Relaxed structures from a DFT study of the etch step (*O)3Si(CH3) + H(g) → (*O)3Si(CH2•) + H2(g) (H• taking H) on α-cristobalite SiO2(101) with 4.9 single silanols per nm²

They can include metastable forms, forms that only their symmetry keeps from distorting, and reference structures, such as a clean host or a free molecule. Many lattices were held, and may come from another functional. Learned potentials proposed many of the starting structures, and made any amorphous part.

A slab (1 C, 18 H, 63 O and 32 Si atoms), relaxed in r2SCAN+rVV10 with the first 40 atoms held:
114
Lattice="12.8567 0 0 -2.0524 12.6918 0 0 0 22.5" pbc="T T F"
H 7.08 2.814 6
H 3.353 5.987 6
H -0.375 9.16 6
H 8.755 12.333 6
H 1.73 0.184 6.474
H 10.859 3.357 6.474
H 7.132 6.53 6.474
H 3.405 9.703 6.474
O 5.86 1.102 7.332
O 2.133 4.275 7.332
O 11.262 7.448 7.332
O 7.535 10.621 7.332
Si 6.589 2.542 7.355
Si 2.862 5.715 7.355
Si -0.866 8.888 7.355
Si 8.264 12.061 7.355
Si 2.254 0.295 7.843
O 9.267 0.518 7.774
Si 11.383 3.467 7.843
O 5.539 3.691 7.774
Si 7.656 6.64 7.843
O 1.812 6.864 7.774
Si 3.929 9.813 7.843
O 10.941 10.037 7.774
O 0 2.816 7.898
O 9.129 5.989 7.898
O 5.402 9.162 7.898
O 1.675 12.335 7.898
Si 5.232 0.017 8.345
O 2.383 1.84 8.29
Si 1.505 3.19 8.345
O 11.512 5.013 8.29
Si 10.634 6.363 8.345
O 7.785 8.186 8.29
Si 6.907 9.536 8.345
O 4.058 11.358 8.29
O 7.806 2.577 8.414
O 4.078 5.75 8.414
O 0.351 8.923 8.414
O 9.481 12.096 8.414
Si 9.109 1.722 8.85
Si 10.776 11.238 8.849
O 10.41 2.679 8.864
Si 5.378 4.89 8.853
O 6.68 5.847 8.865
Si 1.65 8.066 8.856
O 2.953 9.02 8.867
O -0.772 12.187 8.869
O 5.264 0.627 9.838
O 1.541 3.835 9.821
O 10.674 7.015 9.818
O 6.903 10.168 9.832
O 5.19 4.296 10.344
O 10.529 10.669 10.341
O 8.941 1.155 10.35
O 1.448 7.51 10.362
O 0.135 2.125 11.224
O 9.186 5.352 11.193
Si 9.988 6.758 11.248
Si 4.62 0.397 11.295
Si 0.881 3.564 11.262
O 5.455 8.539 11.296
Si 6.252 9.951 11.294
O 1.765 11.677 11.302
O 3.593 1.61 11.599
O -0.166 4.746 11.598
O 8.974 7.966 11.582
O 5.268 11.174 11.658
Si 9.427 1.391 11.878
Si 5.672 4.52 11.876
Si 1.917 7.681 11.905
Si 11.042 10.842 11.863
O -0.346 10.189 12.008
O 10.895 0.77 12.133
O 7.148 3.914 12.123
O 3.392 7.074 12.126
O 9.559 2.963 12.236
O 5.78 6.09 12.222
Si 8.691 4.318 12.346
O 2.008 9.238 12.348
O -1.661 12.397 12.278
O 5.763 0.426 12.434
Si 12.449 1.107 12.372
O 2.04 3.601 12.391
O 11.141 6.747 12.383
Si 4.936 7.457 12.394
O 7.439 9.953 12.397
Si 1.169 10.616 12.363
Si 3.363 2.734 12.743
Si -0.401 5.873 12.74
Si 8.742 9.068 12.748
O 8.368 0.651 12.835
O 4.63 3.734 12.837
O 0.87 6.868 12.837
O 10.022 10.058 12.846
Si 5.068 12.299 12.829
O -0.164 1.807 13.827
O 8.913 5.031 13.8
O 1.288 11.368 13.813
O 5.109 8.05 13.893
H 0.754 1.794 14.141
H 9.818 4.983 14.144
O 3.014 1.999 14.159
O -0.757 5.146 14.156
H 8.682 7.397 14.237
H 6.013 8.169 14.213
O 8.412 8.321 14.156
H 3.384 1.116 14.28
H -0.423 4.249 14.283
H 4.094 10.814 14.511
C 4.906 11.545 14.491
H 1.055 10.857 14.593
H 5.83 11.031 14.768
H 4.705 12.311 15.244

A slab (1 C, 18 H, 63 O and 32 Si atoms), relaxed in r2SCAN+rVV10 with the first 40 atoms held:
114
Lattice="12.8567 0 0 -2.0524 12.6918 0 0 0 22.5" pbc="T T F"
H 7.08 2.814 6
H 3.353 5.987 6
H -0.375 9.16 6
H 8.755 12.333 6
H 1.73 0.184 6.474
H 10.859 3.357 6.474
H 7.132 6.53 6.474
H 3.405 9.703 6.474
O 5.86 1.102 7.332
O 2.133 4.275 7.332
O 11.262 7.448 7.332
O 7.535 10.621 7.332
Si 6.589 2.542 7.355
Si 2.862 5.715 7.355
Si -0.866 8.888 7.355
Si 8.264 12.061 7.355
Si 2.254 0.295 7.843
O 9.267 0.518 7.774
Si 11.383 3.467 7.843
O 5.539 3.691 7.774
Si 7.656 6.64 7.843
O 1.812 6.864 7.774
Si 3.929 9.813 7.843
O 10.941 10.037 7.774
O 0 2.816 7.898
O 9.129 5.989 7.898
O 5.402 9.162 7.898
O 1.675 12.335 7.898
Si 5.232 0.017 8.345
O 2.383 1.84 8.29
Si 1.505 3.19 8.345
O 11.512 5.013 8.29
Si 10.634 6.363 8.345
O 7.785 8.186 8.29
Si 6.907 9.536 8.345
O 4.058 11.358 8.29
O 7.806 2.577 8.414
O 4.078 5.75 8.414
O 0.351 8.923 8.414
O 9.481 12.096 8.414
Si 9.109 1.721 8.85
Si 10.776 11.238 8.849
O 10.409 2.679 8.864
Si 5.378 4.891 8.853
O 6.68 5.848 8.865
Si 1.65 8.066 8.855
O 2.953 9.02 8.867
O -0.772 12.187 8.868
O 5.262 0.628 9.839
O 1.539 3.836 9.821
O 10.674 7.017 9.817
O 6.904 10.169 9.832
O 8.943 1.152 10.35
O 5.192 4.297 10.344
O 10.531 10.664 10.338
O 1.446 7.507 10.36
O 0.13 2.132 11.229
O 9.186 5.358 11.196
Si 9.988 6.764 11.248
Si 4.619 0.402 11.298
Si 0.879 3.569 11.263
O 5.455 8.545 11.3
Si 6.254 9.955 11.294
O 1.76 11.684 11.306
O 3.596 1.618 11.603
O -0.165 4.754 11.6
O 8.975 7.972 11.583
O 5.272 11.182 11.655
Si 9.429 1.393 11.877
Si 5.676 4.524 11.875
Si 1.92 7.682 11.9
Si 11.045 10.842 11.861
O -0.344 10.186 12.009
O 10.895 0.768 12.137
O 7.151 3.917 12.125
O 3.394 7.072 12.117
O 9.563 2.966 12.229
O 5.786 6.095 12.218
Si 8.694 4.32 12.346
O 2.015 9.24 12.336
O -1.657 12.399 12.266
O 5.763 0.429 12.435
Si 12.45 1.107 12.373
O 2.039 3.607 12.39
O 11.142 6.756 12.383
Si 4.936 7.458 12.392
O 7.439 9.957 12.399
Si 1.171 10.616 12.363
Si 3.363 2.745 12.744
Si -0.401 5.882 12.741
Si 8.744 9.073 12.749
O 8.367 0.658 12.836
O 4.632 3.743 12.837
O 0.873 6.875 12.838
O 10.023 10.065 12.846
Si 5.07 12.303 12.828
O -0.159 1.795 13.832
O 8.92 5.026 13.802
O 1.293 11.355 13.817
O 5.098 8.047 13.894
H 0.759 1.781 14.142
H 9.826 4.98 14.143
O 3.011 2.019 14.162
O -0.761 5.161 14.158
H 8.69 7.406 14.243
H 5.999 8.173 14.219
O 8.417 8.329 14.159
H 3.42 1.158 14.315
H -0.404 4.277 14.306
H 4.129 10.778 14.49
C 4.907 11.545 14.488
H 1.062 10.838 14.594
H 5.847 11.071 14.786
H 4.656 12.3 15.238

A slab (1 C, 18 H, 63 O and 32 Si atoms), relaxed in r2SCAN+rVV10 with the first 40 atoms held:
114
Lattice="12.8567 0 0 -2.0524 12.6918 0 0 0 25" pbc="T T F"
H 7.08 2.814 6
H 3.353 5.987 6
H -0.375 9.16 6
H 8.755 12.333 6
H 1.73 0.184 6.474
H 10.859 3.357 6.474
H 7.132 6.53 6.474
H 3.405 9.703 6.474
O 5.86 1.102 7.332
O 2.133 4.275 7.332
O 11.262 7.448 7.332
O 7.535 10.621 7.332
Si 6.589 2.542 7.355
Si 2.862 5.715 7.355
Si -0.866 8.888 7.355
Si 8.264 12.061 7.355
Si 2.254 0.295 7.843
O 9.267 0.518 7.774
Si 11.383 3.467 7.843
O 5.539 3.691 7.774
Si 7.656 6.64 7.843
O 1.812 6.864 7.774
Si 3.929 9.813 7.843
O 10.941 10.037 7.774
O 0 2.816 7.898
O 9.129 5.989 7.898
O 5.402 9.162 7.898
O 1.675 12.335 7.898
Si 5.232 0.017 8.345
O 2.383 1.84 8.29
Si 1.505 3.19 8.345
O 11.512 5.013 8.29
Si 10.634 6.363 8.345
O 7.785 8.186 8.29
Si 6.907 9.536 8.345
O 4.058 11.358 8.29
O 7.806 2.577 8.414
O 4.078 5.75 8.414
O 0.351 8.923 8.414
O 9.481 12.096 8.414
Si 9.109 1.722 8.85
Si 10.776 11.238 8.849
O 10.409 2.679 8.864
Si 5.378 4.891 8.853
O 6.68 5.848 8.865
Si 1.65 8.065 8.855
O 2.953 9.021 8.867
O -0.772 12.187 8.868
O 5.262 0.626 9.839
O 1.538 3.836 9.822
O 10.671 7.016 9.817
O 6.902 10.167 9.833
O 5.191 4.296 10.344
O 10.531 10.665 10.339
O 8.942 1.153 10.35
O 1.446 7.505 10.359
O 0.129 2.128 11.225
O 9.182 5.355 11.193
Si 9.984 6.761 11.247
Si 4.617 0.398 11.297
Si 0.876 3.566 11.262
O 5.451 8.542 11.299
Si 6.25 9.953 11.294
O 1.759 11.681 11.308
O 3.593 1.614 11.601
O -0.169 4.75 11.6
O 8.97 7.969 11.581
O 5.268 11.179 11.657
Si 9.427 1.393 11.878
Si 5.673 4.522 11.876
Si 1.918 7.679 11.9
Si 11.043 10.84 11.861
O -0.346 10.185 12.01
O 10.894 0.768 12.136
O 7.148 3.915 12.126
O 3.391 7.068 12.12
O 9.56 2.965 12.232
O 5.783 6.092 12.221
Si 8.691 4.319 12.346
O 2.013 9.236 12.338
O -1.659 12.397 12.27
O 5.76 0.426 12.436
Si 12.449 1.105 12.371
O 2.036 3.603 12.391
O 11.137 6.751 12.383
Si 4.932 7.456 12.393
O 7.436 9.954 12.399
Si 1.17 10.612 12.365
Si 3.36 2.74 12.743
Si -0.405 5.879 12.74
Si 8.741 9.07 12.748
O 8.365 0.656 12.835
O 4.628 3.739 12.836
O 0.869 6.872 12.835
O 10.02 10.061 12.844
Si 5.067 12.301 12.83
O -0.16 1.797 13.829
O 8.917 5.029 13.8
O 1.292 11.351 13.819
O 5.095 8.047 13.894
H 0.758 1.782 14.14
H 9.823 4.981 14.142
O 3.01 2.011 14.161
O -0.764 5.158 14.157
H 8.687 7.402 14.241
H 5.996 8.174 14.219
O 8.415 8.325 14.157
H 3.408 1.144 14.306
H -0.407 4.274 14.304
H 4.13 10.777 14.498
C 4.907 11.546 14.492
H 1.069 10.831 14.596
H 5.849 11.076 14.789
H 4.656 12.303 15.239

A slab (1 C, 19 H, 63 O and 32 Si atoms, net moment 1 μB), relaxed in r2SCAN+rVV10 with the first 40 atoms held:
115
Lattice="12.8567 0 0 -2.0524 12.6918 0 0 0 25" pbc="T T F"
H 7.08 2.814 6
H 3.353 5.987 6
H -0.375 9.16 6
H 8.755 12.333 6
H 1.73 0.184 6.474
H 10.859 3.357 6.474
H 7.132 6.53 6.474
H 3.405 9.703 6.474
O 5.86 1.102 7.332
O 2.133 4.275 7.332
O 11.262 7.448 7.332
O 7.535 10.621 7.332
Si 6.589 2.542 7.355
Si 2.862 5.715 7.355
Si -0.866 8.888 7.355
Si 8.264 12.061 7.355
Si 2.254 0.295 7.843
O 9.267 0.518 7.774
Si 11.383 3.467 7.843
O 5.539 3.691 7.774
Si 7.656 6.64 7.843
O 1.812 6.864 7.774
Si 3.929 9.813 7.843
O 10.941 10.037 7.774
O 0 2.816 7.898
O 9.129 5.989 7.898
O 5.402 9.162 7.898
O 1.675 12.335 7.898
Si 5.232 0.017 8.345
O 2.383 1.84 8.29
Si 1.505 3.19 8.345
O 11.512 5.013 8.29
Si 10.634 6.363 8.345
O 7.785 8.186 8.29
Si 6.907 9.536 8.345
O 4.058 11.358 8.29
O 7.806 2.577 8.414
O 4.078 5.75 8.414
O 0.351 8.923 8.414
O 9.481 12.096 8.414
Si 10.776 11.238 8.849
Si 9.109 1.721 8.85
O 10.409 2.679 8.863
Si 5.378 4.891 8.853
O 6.68 5.848 8.866
Si 1.65 8.066 8.855
O 2.954 9.02 8.867
O -0.772 12.187 8.868
O 5.263 0.628 9.838
O 1.538 3.835 9.822
O 10.671 7.015 9.817
O 6.901 10.164 9.834
O 8.939 1.153 10.35
O 5.189 4.299 10.346
O 10.533 10.668 10.34
O 1.444 7.503 10.357
O 0.125 2.13 11.225
O 9.18 5.355 11.194
Si 9.982 6.761 11.247
Si 4.615 0.398 11.294
Si 0.875 3.566 11.262
O 5.452 8.54 11.305
Si 6.251 9.951 11.296
O 1.75 11.684 11.294
O 3.592 1.615 11.597
O -0.167 4.753 11.598
O 8.969 7.97 11.58
O 5.267 11.176 11.658
Si 9.423 1.392 11.878
Si 5.669 4.521 11.878
Si 1.916 7.678 11.898
Si 11.046 10.843 11.863
O -0.342 10.19 12.01
O 10.89 0.768 12.136
O 7.145 3.915 12.128
O 3.388 7.065 12.119
O 9.556 2.964 12.233
O 5.779 6.091 12.23
Si 8.688 4.319 12.348
O 2.018 9.238 12.329
O -1.661 12.4 12.273
O 5.755 0.421 12.436
Si 12.444 1.107 12.372
O 2.034 3.601 12.392
O 11.135 6.751 12.383
Si 4.929 7.455 12.397
O 7.437 9.956 12.401
Si 1.175 10.615 12.36
Si 3.357 2.736 12.743
Si -0.406 5.879 12.74
Si 8.743 9.071 12.748
O 8.359 0.655 12.834
O 4.625 3.736 12.837
O 0.865 6.876 12.836
O 10.022 10.061 12.843
Si 5.064 12.299 12.829
O -0.169 1.803 13.828
O 8.915 5.028 13.802
O 1.311 11.351 13.814
O 5.082 8.046 13.899
H 0.747 1.783 14.146
H 9.822 4.984 14.141
O 3.007 2.002 14.158
O -0.765 5.154 14.156
H 8.688 7.403 14.242
H 5.981 8.18 14.227
O 8.416 8.326 14.158
H 3.384 1.123 14.291
H -0.417 4.264 14.295
H 4.148 10.753 14.489
C 4.904 11.543 14.492
H 1.302 10.78 14.59
H 5.854 11.097 14.799
H 2.371 8.986 15.129
H 4.625 12.294 15.236

A slab (1 C, 19 H, 63 O and 32 Si atoms, net moment 1 μB), relaxed in r2SCAN+rVV10 with the first 40 atoms held:
115
Lattice="12.8567 0 0 -2.0524 12.6918 0 0 0 25" pbc="T T F"
H 7.08 2.814 6
H 3.353 5.987 6
H -0.375 9.16 6
H 8.755 12.333 6
H 1.73 0.184 6.474
H 10.859 3.357 6.474
H 7.132 6.53 6.474
H 3.405 9.703 6.474
O 5.86 1.102 7.332
O 2.133 4.275 7.332
O 11.262 7.448 7.332
O 7.535 10.621 7.332
Si 6.589 2.542 7.355
Si 2.862 5.715 7.355
Si -0.866 8.888 7.355
Si 8.264 12.061 7.355
Si 2.254 0.295 7.843
O 9.267 0.518 7.774
Si 11.383 3.467 7.843
O 5.539 3.691 7.774
Si 7.656 6.64 7.843
O 1.812 6.864 7.774
Si 3.929 9.813 7.843
O 10.941 10.037 7.774
O 0 2.816 7.898
O 9.129 5.989 7.898
O 5.402 9.162 7.898
O 1.675 12.335 7.898
Si 5.232 0.017 8.345
O 2.383 1.84 8.29
Si 1.505 3.19 8.345
O 11.512 5.013 8.29
Si 10.634 6.363 8.345
O 7.785 8.186 8.29
Si 6.907 9.536 8.345
O 4.058 11.358 8.29
O 7.806 2.577 8.414
O 4.078 5.75 8.414
O 0.351 8.923 8.414
O 9.481 12.096 8.414
Si 9.109 1.722 8.849
Si 10.776 11.238 8.849
O 10.409 2.679 8.864
Si 5.379 4.891 8.852
O 6.68 5.848 8.865
Si 1.65 8.065 8.854
O 2.953 9.021 8.867
O -0.772 12.187 8.868
O 5.253 0.62 9.845
O 1.536 3.841 9.818
O 10.674 7.018 9.816
O 6.905 10.167 9.832
O 8.944 1.153 10.35
O 5.194 4.296 10.343
O 10.53 10.665 10.338
O 1.446 7.498 10.355
O 0.137 2.127 11.223
O 9.184 5.358 11.191
Si 9.986 6.764 11.246
Si 4.617 0.4 11.311
Si 0.875 3.569 11.258
O 5.446 8.548 11.298
Si 6.252 9.954 11.293
O 1.755 11.685 11.328
O 3.601 1.62 11.624
O -0.177 4.748 11.596
O 8.971 7.971 11.58
O 5.273 11.185 11.651
Si 9.434 1.396 11.875
Si 5.68 4.527 11.873
Si 1.92 7.672 11.895
Si 11.044 10.839 11.861
O -0.347 10.178 12.006
O 10.9 0.771 12.134
O 7.153 3.917 12.125
O 3.393 7.061 12.115
O 9.566 2.969 12.227
O 5.793 6.099 12.213
Si 8.696 4.321 12.344
O 2.015 9.229 12.329
O -1.655 12.395 12.269
O 5.767 0.424 12.446
Si 12.456 1.105 12.37
O 2.038 3.619 12.381
O 11.139 6.754 12.382
Si 4.933 7.457 12.39
O 7.435 9.952 12.4
Si 1.168 10.602 12.372
Si 3.36 2.762 12.748
Si -0.406 5.876 12.738
Si 8.742 9.07 12.748
O 8.371 0.662 12.834
O 4.634 3.753 12.838
O 0.871 6.865 12.832
O 10.019 10.063 12.844
Si 5.078 12.302 12.828
O -0.152 1.799 13.826
O 8.922 5.03 13.799
O 1.286 11.313 13.838
O 5.093 8.044 13.892
H 0.766 1.783 14.138
H 9.829 4.985 14.138
O 2.981 2.074 14.178
O -0.766 5.154 14.155
H 8.687 7.399 14.237
H 5.994 8.17 14.218
O 8.418 8.323 14.157
H -0.411 4.269 14.299
H 3.477 1.287 14.439
H 4.156 10.783 14.514
C 4.948 11.536 14.488
H 1.074 10.776 14.606
H 5.889 11.046 14.751
H 4.738 12.292 15.25
H 4.609 0.277 15.726

A slab (1 C, 19 H, 63 O and 32 Si atoms, net moment 1 μB), relaxed in r2SCAN+rVV10 with the first 40 atoms held:
115
Lattice="12.8567 0 0 -2.0524 12.6918 0 0 0 25" pbc="T T F"
H 7.08 2.814 6
H 3.353 5.987 6
H -0.375 9.16 6
H 8.755 12.333 6
H 1.73 0.184 6.474
H 10.859 3.357 6.474
H 7.132 6.53 6.474
H 3.405 9.703 6.474
O 5.86 1.102 7.332
O 2.133 4.275 7.332
O 11.262 7.448 7.332
O 7.535 10.621 7.332
Si 6.589 2.542 7.355
Si 2.862 5.715 7.355
Si -0.866 8.888 7.355
Si 8.264 12.061 7.355
Si 2.254 0.295 7.843
O 9.267 0.518 7.774
Si 11.383 3.467 7.843
O 5.539 3.691 7.774
Si 7.656 6.64 7.843
O 1.812 6.864 7.774
Si 3.929 9.813 7.843
O 10.941 10.037 7.774
O 0 2.816 7.898
O 9.129 5.989 7.898
O 5.402 9.162 7.898
O 1.675 12.335 7.898
Si 5.232 0.017 8.345
O 2.383 1.84 8.29
Si 1.505 3.19 8.345
O 11.512 5.013 8.29
Si 10.634 6.363 8.345
O 7.785 8.186 8.29
Si 6.907 9.536 8.345
O 4.058 11.358 8.29
O 7.806 2.577 8.414
O 4.078 5.75 8.414
O 0.351 8.923 8.414
O 9.481 12.096 8.414
Si 9.109 1.722 8.85
Si 10.776 11.238 8.849
O 10.409 2.679 8.864
Si 5.379 4.891 8.852
O 6.68 5.849 8.865
Si 1.65 8.065 8.854
O 2.953 9.021 8.867
O -0.772 12.188 8.868
O 5.249 0.622 9.844
O 1.536 3.841 9.818
O 10.674 7.02 9.815
O 6.905 10.168 9.832
O 5.195 4.298 10.344
O 10.534 10.663 10.339
O 8.945 1.154 10.351
O 1.446 7.493 10.353
O 0.139 2.127 11.224
O 9.186 5.36 11.19
Si 9.987 6.766 11.245
Si 4.616 0.402 11.311
Si 0.876 3.57 11.258
O 5.444 8.553 11.301
Si 6.253 9.957 11.293
O 1.755 11.688 11.33
O 3.605 1.624 11.63
O -0.176 4.748 11.596
O 8.972 7.973 11.579
O 5.272 11.19 11.642
Si 9.438 1.399 11.876
Si 5.683 4.532 11.872
Si 1.922 7.67 11.892
Si 11.047 10.837 11.862
O -0.344 10.178 12.011
O 10.902 0.773 12.136
O 7.155 3.92 12.124
O 3.394 7.057 12.112
O 9.568 2.971 12.228
O 5.797 6.104 12.21
Si 8.698 4.324 12.344
O 2.02 9.228 12.318
O -1.653 12.394 12.267
O 5.774 0.425 12.438
Si 12.46 1.104 12.371
O 2.039 3.619 12.381
O 11.14 6.756 12.381
Si 4.933 7.459 12.39
O 7.436 9.956 12.398
Si 1.172 10.601 12.373
Si -0.405 5.878 12.737
Si 8.741 9.073 12.748
O 8.377 0.664 12.838
Si 3.364 2.768 12.752
O 4.637 3.761 12.838
O 0.873 6.866 12.831
O 10.021 10.063 12.845
Si 5.086 12.307 12.82
O -0.146 1.796 13.827
O 8.924 5.033 13.799
O 1.304 11.306 13.839
O 5.085 8.043 13.894
H 0.772 1.777 14.14
H 9.832 4.991 14.137
O 2.987 2.092 14.186
O -0.767 5.158 14.154
H 8.679 7.396 14.232
H 5.983 8.203 14.213
O 8.418 8.323 14.156
H -0.406 4.275 14.303
H 3.531 1.359 14.495
C 4.963 11.531 14.46
H 1.072 10.777 14.607
H 4.298 10.694 14.653
H 5.596 11.824 15.292
H 4.959 0.268 15.691
H 4.653 0.741 16.183

A slab (1 C, 19 H, 63 O and 32 Si atoms, net moment 1 μB), relaxed in r2SCAN+rVV10 with the first 40 atoms held:
115
Lattice="12.8567 0 0 -2.0524 12.6918 0 0 0 25" pbc="T T F"
H 7.08 2.814 6
H 3.353 5.987 6
H -0.375 9.16 6
H 8.755 12.333 6
H 1.73 0.184 6.474
H 10.859 3.357 6.474
H 7.132 6.53 6.474
H 3.405 9.703 6.474
O 5.86 1.102 7.332
O 2.133 4.275 7.332
O 11.262 7.448 7.332
O 7.535 10.621 7.332
Si 6.589 2.542 7.355
Si 2.862 5.715 7.355
Si -0.866 8.888 7.355
Si 8.264 12.061 7.355
Si 2.254 0.295 7.843
O 9.267 0.518 7.774
Si 11.383 3.467 7.843
O 5.539 3.691 7.774
Si 7.656 6.64 7.843
O 1.812 6.864 7.774
Si 3.929 9.813 7.843
O 10.941 10.037 7.774
O 0 2.816 7.898
O 9.129 5.989 7.898
O 5.402 9.162 7.898
O 1.675 12.335 7.898
Si 5.232 0.017 8.345
O 2.383 1.84 8.29
Si 1.505 3.19 8.345
O 11.512 5.013 8.29
Si 10.634 6.363 8.345
O 7.785 8.186 8.29
Si 6.907 9.536 8.345
O 4.058 11.358 8.29
O 7.806 2.577 8.414
O 4.078 5.75 8.414
O 0.351 8.923 8.414
O 9.481 12.096 8.414
Si 9.106 1.721 8.846
Si 10.776 11.237 8.849
O 10.411 2.674 8.866
Si 5.38 4.891 8.853
O 6.681 5.848 8.865
Si 1.651 8.067 8.857
O 2.954 9.021 8.865
O -0.775 12.191 8.869
O 5.272 0.637 9.832
O 1.527 3.81 9.836
O 10.674 7.019 9.816
O 6.907 10.174 9.829
O 8.909 1.144 10.338
O 5.203 4.296 10.346
O 10.534 10.662 10.338
O 1.459 7.511 10.363
O 9.236 5.328 11.199
Si 9.999 6.755 11.25
Si 4.618 0.411 11.285
O 0.116 2.158 11.321
Si 0.894 3.58 11.297
O 5.48 8.532 11.292
Si 6.262 9.95 11.292
O 1.739 11.708 11.287
O 3.61 1.642 11.585
O -0.129 4.782 11.631
O 8.963 7.942 11.59
O 5.269 11.165 11.661
Si 9.412 1.358 11.859
Si 5.704 4.519 11.872
Si 1.945 7.714 11.899
Si 11.06 10.818 11.859
O -0.324 10.187 11.994
O 10.873 0.691 12.068
O 7.182 3.912 12.11
O 3.412 7.084 12.118
O 9.582 2.924 12.228
O 5.804 6.088 12.221
Si 8.729 4.291 12.345
O 2.047 9.272 12.313
O -1.669 12.379 12.282
O 5.758 0.417 12.428
Si 12.41 1.068 12.368
O 2.062 3.602 12.417
O 11.155 6.776 12.382
Si 4.957 7.455 12.393
O 7.454 9.959 12.391
Si 1.184 10.636 12.374
Si 8.746 9.06 12.746
O 8.362 0.634 12.838
Si 3.401 2.745 12.752
O 4.673 3.732 12.842
Si -0.376 5.93 12.751
O 0.896 6.917 12.844
O 10.038 10.034 12.839
Si 5.056 12.284 12.834
O -0.217 1.748 13.848
O 8.957 4.985 13.805
O 5.131 8.047 13.891
O 1.29 11.251 13.872
H 1.344 12.207 13.993
H 9.87 4.966 14.131
O 3.18 1.973 14.173
O -0.749 5.234 14.18
H 6.034 8.162 14.214
O 8.403 8.334 14.161
H 8.712 7.427 14.28
H -0.25 4.45 14.43
H 2.261 1.944 14.461
H 4.069 10.804 14.51
C 4.879 11.538 14.495
H 12.346 1.22 14.598
H 5.801 11.03 14.79
H -0.992 12.092 15.065
H 4.658 12.308 15.24

A slab (1 C, 19 H, 63 O and 32 Si atoms, net moment 1 μB), relaxed in r2SCAN+rVV10 with the first 40 atoms held:
115
Lattice="12.8567 0 0 -2.0524 12.6918 0 0 0 25" pbc="T T F"
H 7.08 2.814 6
H 3.353 5.987 6
H -0.375 9.16 6
H 8.755 12.333 6
H 1.73 0.184 6.474
H 10.859 3.357 6.474
H 7.132 6.53 6.474
H 3.405 9.703 6.474
O 5.86 1.102 7.332
O 2.133 4.275 7.332
O 11.262 7.448 7.332
O 7.535 10.621 7.332
Si 6.589 2.542 7.355
Si 2.862 5.715 7.355
Si -0.866 8.888 7.355
Si 8.264 12.061 7.355
Si 2.254 0.295 7.843
O 9.267 0.518 7.774
Si 11.383 3.467 7.843
O 5.539 3.691 7.774
Si 7.656 6.64 7.843
O 1.812 6.864 7.774
Si 3.929 9.813 7.843
O 10.941 10.037 7.774
O 0 2.816 7.898
O 9.129 5.989 7.898
O 5.402 9.162 7.898
O 1.675 12.335 7.898
Si 5.232 0.017 8.345
O 2.383 1.84 8.29
Si 1.505 3.19 8.345
O 11.512 5.013 8.29
Si 10.634 6.363 8.345
O 7.785 8.186 8.29
Si 6.907 9.536 8.345
O 4.058 11.358 8.29
O 7.806 2.577 8.414
O 4.078 5.75 8.414
O 0.351 8.923 8.414
O 9.481 12.096 8.414
Si 9.109 1.722 8.85
Si 10.776 11.238 8.849
O 10.409 2.679 8.864
Si 5.378 4.891 8.853
O 6.68 5.848 8.865
Si 1.65 8.066 8.856
O 2.954 9.02 8.867
O -0.772 12.187 8.868
O 5.264 0.629 9.837
O 1.539 3.835 9.822
O 10.671 7.015 9.818
O 6.902 10.165 9.834
O 8.94 1.153 10.35
O 5.19 4.297 10.345
O 10.531 10.666 10.339
O 1.445 7.509 10.361
O 0.126 2.127 11.221
O 9.177 5.355 11.194
Si 9.981 6.759 11.247
Si 4.617 0.395 11.293
Si 0.875 3.563 11.261
O 5.453 8.539 11.303
Si 6.251 9.951 11.296
O 1.763 11.675 11.294
O 3.588 1.607 11.597
O -0.17 4.748 11.598
O 8.969 7.969 11.58
O 5.268 11.177 11.657
Si 9.423 1.393 11.877
Si 5.667 4.519 11.879
Si 1.914 7.682 11.903
Si 11.042 10.842 11.863
O -0.346 10.19 12.013
O 10.889 0.768 12.136
O 7.143 3.915 12.13
O 3.387 7.071 12.123
O 9.555 2.965 12.233
O 5.776 6.089 12.229
Si 8.686 4.319 12.348
O 2.007 9.238 12.347
O -1.663 12.398 12.273
O 5.758 0.425 12.433
Si 12.444 1.107 12.37
O 2.033 3.595 12.393
O 11.135 6.748 12.382
Si 4.93 7.456 12.398
O 7.436 9.953 12.401
Si 1.17 10.619 12.363
Si 3.356 2.73 12.742
Si -0.407 5.876 12.739
Si 8.741 9.069 12.748
O 8.361 0.656 12.834
O 4.622 3.732 12.835
O 0.865 6.869 12.834
O 10.02 10.061 12.844
Si 5.065 12.3 12.829
O -0.165 1.803 13.826
O 8.914 5.03 13.802
O 1.296 11.38 13.805
O 5.093 8.048 13.898
H 0.753 1.787 14.137
H 9.822 4.985 14.14
O 3.009 1.993 14.157
O -0.766 5.151 14.155
H 8.682 7.395 14.234
H 5.993 8.177 14.222
O 8.42 8.322 14.158
H 3.382 1.11 14.276
H -0.419 4.261 14.293
H 4.144 10.76 14.491
C 4.903 11.547 14.491
H 1.053 10.881 14.594
H 5.851 11.101 14.802
H 4.623 12.3 15.233
H 0.385 10.273 16.337
